Relaxed structures: P63/mmc MnAs(10-11) on Imm2 Cu2GeTe3(101)

4 cells of MnAs(10-11) on 2 of Cu2GeTe3(101), with [1-210] along [11-1]; the film is strained by −2.7% and −3.7% in the plane and +3.5% along its normal. The learned potential PET-MAD placed the film on the substrate, for up to three pairs of terminations. DFT then relaxed up to 6 Å on each side of the interface, with the rest of the substrate held and the rest of the film rigid, and the same atoms of each slab alone.

The interface (40 As, 16 Cu, 8 Ge, 40 Mn and 24 Te atoms), relaxed in r2SCAN+rVV10:
128
Lattice="7.2717 0 0 -0.0118 12.6018 0 0 0 40.32" pbc="T T F"
Te 7.251 0.052 7.441
Te 3.593 2.085 7.421
Te 0.041 4.241 7.414
Te 3.609 6.353 7.441
Te 7.223 8.386 7.421
Te 3.671 10.542 7.414
Ge 4.849 4.207 8.232
Ge 1.207 10.508 8.232
Cu 4.845 0.038 8.32
Cu 1.193 2.137 8.316
Cu 1.204 6.339 8.32
Cu 4.823 8.438 8.316
Te 1.265 2.162 10.877
Te 1.124 6.283 10.88
Te 4.895 8.462 10.877
Te 4.754 12.584 10.88
Te 4.787 4.301 10.969
Te 1.145 10.602 10.969
Ge 6.072 2.075 11.711
Ge 2.43 8.376 11.711
Cu 2.389 0.084 11.796
Cu 2.365 4.272 11.796
Cu 6.019 6.384 11.796
Cu 5.995 10.573 11.796
Te 2.311 4.246 14.316
Te 6.08 6.246 14.321
Te 2.191 8.443 14.328
Te 2.398 0.104 14.412
Te 5.953 2.134 14.377
Te 5.845 10.64 14.365
Cu 6.968 8.491 15.036
Cu 7.227 4.167 15.221
Cu 3.547 2.221 15.286
Ge 3.648 6.292 15.324
Cu 3.413 10.525 15.301
Ge 7.232 0.051 15.589
Cu 3.453 8.333 16.719
Cu 1.807 1.411 16.929
Te 5.827 8.594 17.492
Te 1.932 10.27 17.577
Te 0.14 3.25 17.694
Te 3.903 3.244 17.674
Te 1.771 6.869 17.962
Te 5.287 12.519 18.133
Ge 2.651 12.506 18.616
Cu 2.049 4.586 18.792
Ge 5.633 6.196 19.157
Cu 5.713 10.343 19.309
Mn 3.587 8.395 19.448
Mn 5.651 2.212 19.509
Mn 2.028 2.181 19.573
Mn 0.311 8.422 19.663
As 3.802 10.546 20.914
As 0.246 10.643 20.924
As 5.628 4.231 20.993
As 2.008 4.281 21.099
Mn 5.636 12.342 21.136
Mn 3.817 6.007 21.237
Mn 2.074 12.371 21.16
As 0.208 1.462 21.306
Mn 0.169 5.997 21.252
As 3.869 1.505 21.383
As 5.626 7.735 21.376
As 2.001 7.71 21.455
Mn 2.015 9.929 22.617
Mn 5.658 9.949 22.585
Mn 0.166 3.624 22.66
Mn 3.843 3.648 22.697
As 2.015 12.165 23.742
As 0.193 5.868 23.811
As 3.823 5.884 23.815
As 5.637 12.169 23.76
Mn 0.202 1.271 23.998
Mn 3.828 1.281 24.032
Mn 5.654 7.583 24.019
Mn 2.002 7.603 24.078
As 2.006 2.994 24.322
As 5.653 2.989 24.32
As 0.183 9.319 24.287
As 3.839 9.314 24.288
Mn 2.011 5.242 25.449
Mn 5.647 5.242 25.449
Mn 0.188 11.542 25.449
Mn 3.823 11.542 25.449
As 0.197 1.158 26.661
As 3.833 1.158 26.661
As 2.009 7.459 26.661
As 5.645 7.459 26.661
Mn 2.014 2.862 26.904
Mn 5.649 2.862 26.904
Mn 0.19 9.163 26.904
Mn 3.826 9.163 26.904
As 0.194 4.565 27.146
As 3.83 4.565 27.146
As 2.006 10.866 27.146
As 5.642 10.866 27.146
Mn 2.016 0.482 28.359
Mn 5.652 0.482 28.359
Mn 0.192 6.783 28.359
Mn 3.828 6.783 28.359
As 2.014 2.699 29.572
As 5.65 2.699 29.572
As 0.19 9 29.572
As 3.826 9 29.572
Mn 0.194 4.403 29.814
Mn 3.83 4.403 29.814
Mn 2.006 10.704 29.814
Mn 5.642 10.704 29.814
As 2.01 6.107 30.057
As 5.646 6.107 30.057
As 0.187 12.408 30.057
As 3.822 12.408 30.057
Mn 0.196 2.023 31.27
Mn 3.832 2.023 31.27
Mn 2.008 8.324 31.27
Mn 5.644 8.324 31.27
As 0.194 4.24 32.483
As 3.83 4.24 32.483
As 2.006 10.541 32.483
As 5.642 10.541 32.483
Mn 2.011 5.944 32.725
Mn 5.646 5.944 32.725
Mn 0.187 12.245 32.725
Mn 3.823 12.245 32.725
As 2.015 1.347 32.968
As 5.651 1.347 32.968
As 0.191 7.648 32.968
As 3.827 7.648 32.968

The strained slab of P63/mmc MnAs(10-11) alone (40 As and 40 Mn atoms), relaxed in r2SCAN+rVV10:
80
Lattice="7.2717 0 0 -0.0118 12.6018 0 0 0 26.88" pbc="T T F"
Mn 1.991 2.193 7.18
Mn 5.626 2.193 7.18
Mn 0.167 8.494 7.18
Mn 3.803 8.494 7.18
As 1.986 4.453 7.959
As 5.622 4.453 7.959
As 0.162 10.754 7.959
As 3.798 10.754 7.959
Mn 0.168 6.024 8.45
Mn 3.803 6.024 8.45
Mn 1.979 12.324 8.45
Mn 5.615 12.324 8.45
As 0.173 1.376 8.598
As 3.809 1.376 8.598
As 1.985 7.677 8.598
As 5.621 7.677 8.598
Mn 0.169 3.658 9.693
Mn 3.805 3.658 9.693
Mn 1.981 9.959 9.693
Mn 5.617 9.959 9.693
As 0.166 5.871 10.98
As 3.802 5.871 10.98
As 1.978 12.172 10.98
As 5.614 12.172 10.98
Mn 0.171 1.327 11.207
Mn 3.807 1.327 11.206
Mn 1.983 7.628 11.206
Mn 5.619 7.627 11.206
As 1.988 3.053 11.406
As 5.624 3.053 11.406
As 0.164 9.354 11.406
As 3.8 9.354 11.406
Mn 1.985 5.255 12.591
Mn 5.621 5.255 12.591
Mn 0.161 11.556 12.591
Mn 3.797 11.556 12.591
As 0.171 1.171 13.804
As 3.806 1.171 13.804
As 1.982 7.472 13.804
As 5.618 7.472 13.804
Mn 1.987 2.875 14.046
Mn 5.623 2.875 14.046
Mn 0.163 9.176 14.046
Mn 3.799 9.176 14.046
As 0.167 4.579 14.289
As 3.803 4.579 14.289
As 1.979 10.88 14.289
As 5.615 10.88 14.289
Mn 1.989 0.495 15.502
Mn 5.625 0.495 15.502
Mn 0.165 6.796 15.502
Mn 3.801 6.796 15.502
As 1.987 2.713 16.714
As 5.623 2.713 16.714
As 0.163 9.014 16.714
As 3.799 9.014 16.714
Mn 0.168 4.416 16.957
Mn 3.803 4.416 16.957
Mn 1.98 10.717 16.957
Mn 5.615 10.717 16.957
As 1.984 6.12 17.199
As 5.62 6.12 17.199
As 0.16 12.421 17.199
As 3.796 12.421 17.199
Mn 0.17 2.037 18.412
Mn 3.806 2.037 18.412
Mn 1.982 8.337 18.412
Mn 5.618 8.337 18.412
As 0.168 4.254 19.625
As 3.804 4.254 19.625
As 1.98 10.555 19.625
As 5.615 10.555 19.625
Mn 1.984 5.958 19.867
Mn 5.62 5.958 19.867
Mn 0.16 12.258 19.867
Mn 3.796 12.258 19.867
As 1.988 1.36 20.11
As 5.624 1.36 20.11
As 0.164 7.661 20.11
As 3.8 7.661 20.11
